Relaxed structures from a DFT study of O on N's site next to a vacancy of N in AlN (P63mc)

They can include metastable forms, forms that only their symmetry keeps from distorting, and reference structures, such as a clean host or a free molecule. Many lattices were held, and may come from another functional. Learned potentials proposed many of the starting structures, and made any amorphous part.

A supercell with the defect (80 Al, 78 N and 1 O atoms, charge -2), relaxed in r2SCAN:
159
Lattice="-12.4285 0 0 6.2142 -5.3817 9.9579 -1.5536 13.4542 0" pbc="T T T"
Al -12.426 1.813 0.017
Al -9.327 1.808 0.007
Al -10.887 4.518 0.013
Al -7.777 4.492 0.001
Al -4.655 4.487 0.003
Al -1.546 4.503 0.018
Al -12.415 7.167 0.044
Al -9.353 7.167 0.016
Al -6.216 7.167 0.016
Al -3.073 7.16 0.019
Al -10.887 9.85 0.022
Al -1.52 9.841 0.023
Al -7.78 9.856 0.005
Al -4.647 9.856 0.002
Al -12.421 12.558 0.011
N -10.871 -0.872 1.909
N -7.743 -0.859 1.892
N -4.657 -0.927 1.887
N -1.534 -0.916 1.9
N -3.127 1.745 1.891
N -9.324 1.816 1.906
N -6.205 1.799 1.889
N 0.002 1.816 1.914
N -1.628 4.363 1.893
N -10.87 4.523 1.891
N -7.766 4.483 1.899
N -4.669 4.476 1.9
N -9.339 7.148 1.894
N -3.032 7.137 1.918
N -6.2 7.159 1.912
N -7.771 9.844 1.908
N -4.628 9.84 1.906
N -1.48 9.818 1.922
N -10.804 9.991 1.898
Al -11.327 6.537 2.242
Al -10.881 0.921 2.491
Al -7.765 0.922 2.476
Al -4.67 0.866 2.474
Al -1.544 0.894 2.476
Al -3.142 3.537 2.491
Al -9.35 3.638 2.479
Al -6.221 3.594 2.48
Al 0.005 3.663 2.49
Al -1.399 6.159 2.514
Al -7.803 6.281 2.481
Al -4.622 6.272 2.492
Al -9.374 8.924 2.487
Al -3.045 8.932 2.497
Al 0.184 8.892 2.518
Al -6.207 8.957 2.483
Al -7.775 11.64 2.473
Al -4.645 11.64 2.478
Al -1.523 11.627 2.492
Al -10.853 11.717 2.498
N -9.312 -1.764 4.399
N -6.219 -1.801 4.375
N -3.105 -1.799 4.379
N -0.004 -1.779 4.393
N -7.767 0.908 4.376
N -4.667 0.882 4.373
N -1.554 0.898 4.38
N 1.551 0.906 4.392
N -9.326 3.597 4.388
N -6.219 3.592 4.38
N -3.127 3.562 4.389
N 0.002 3.603 4.412
N -7.775 6.279 4.393
N -4.675 6.279 4.391
N -9.332 8.957 4.41
N -6.216 8.968 4.39
N -3.105 8.968 4.403
N -1.631 6.235 4.468
N -0.002 9.055 4.471
O 1.661 6.215 4.749
Al 0.016 7.163 4.736
Al -7.76 -0.886 4.972
Al -4.664 -0.912 4.96
Al -1.555 -0.893 4.972
Al 1.553 -0.891 4.982
Al -9.321 1.801 4.968
Al -6.213 1.797 4.958
Al -3.113 1.781 4.967
Al -0.005 1.8 4.978
Al 1.56 4.439 5.033
Al -7.772 4.487 4.974
Al -4.659 4.486 4.972
Al -1.579 4.47 5.002
Al -9.28 7.189 5.031
Al -6.217 7.172 4.976
Al -3.122 7.17 5.001
Al -7.773 9.862 4.973
Al -4.658 9.861 4.975
Al -1.557 9.882 5
Al 1.554 9.892 5.002
N -4.663 -0.908 6.846
N -6.213 1.795 6.84
N 0.005 7.168 6.818
N -6.21 -3.585 6.877
N -3.113 -3.585 6.877
N -0.017 -3.576 6.902
N 3.125 -3.577 6.901
N -7.761 -0.897 6.862
N -1.559 -0.895 6.873
N 1.553 -0.893 6.883
N -3.103 1.791 6.853
N -0.001 1.785 6.882
N 3.105 1.797 6.86
N -7.775 4.486 6.866
N -4.657 4.487 6.864
N -1.557 4.461 6.9
N 1.555 4.452 6.921
N -9.294 7.186 6.921
N -6.216 7.174 6.881
N -3.123 7.186 6.902
Al -7.765 0.899 7.447
Al -4.66 0.892 7.43
Al -6.214 3.586 7.447
Al -1.539 6.283 7.425
Al 1.543 6.281 7.435
Al 0 8.949 7.419
Al -6.212 -1.789 7.467
Al -3.115 -1.79 7.468
Al -0.003 -1.787 7.475
Al 3.114 -1.785 7.475
Al -1.561 0.898 7.473
Al 1.56 0.901 7.476
Al -3.116 3.579 7.475
Al -0.007 3.574 7.492
Al 3.118 3.577 7.49
Al -7.757 6.268 7.492
Al -4.662 6.274 7.478
Al -6.216 8.969 7.472
Al -3.116 8.975 7.479
Al 3.117 8.979 7.489
N 1.552 -4.494 9.346
N -4.632 0.88 9.281
N 4.642 0.891 9.308
N -6.216 3.604 9.31
N -4.663 -4.481 9.373
N -1.561 -4.477 9.376
N 4.669 -4.484 9.386
N -6.215 -1.789 9.358
N -3.112 -1.79 9.361
N -0.002 -1.786 9.372
N 3.106 -1.793 9.365
N -1.553 0.9 9.366
N 1.56 0.903 9.378
N -3.115 3.582 9.365
N 0.001 3.581 9.388
N 3.124 3.579 9.385
N -7.757 6.267 9.389
N -4.663 6.279 9.369
N -1.554 6.271 9.353
N 1.559 6.271 9.358
Al 0.005 -3.588 9.942
Al 3.102 -3.591 9.949
Al -3.105 7.173 9.948
Al 0.001 7.164 9.938
Al 3.114 7.166 9.956
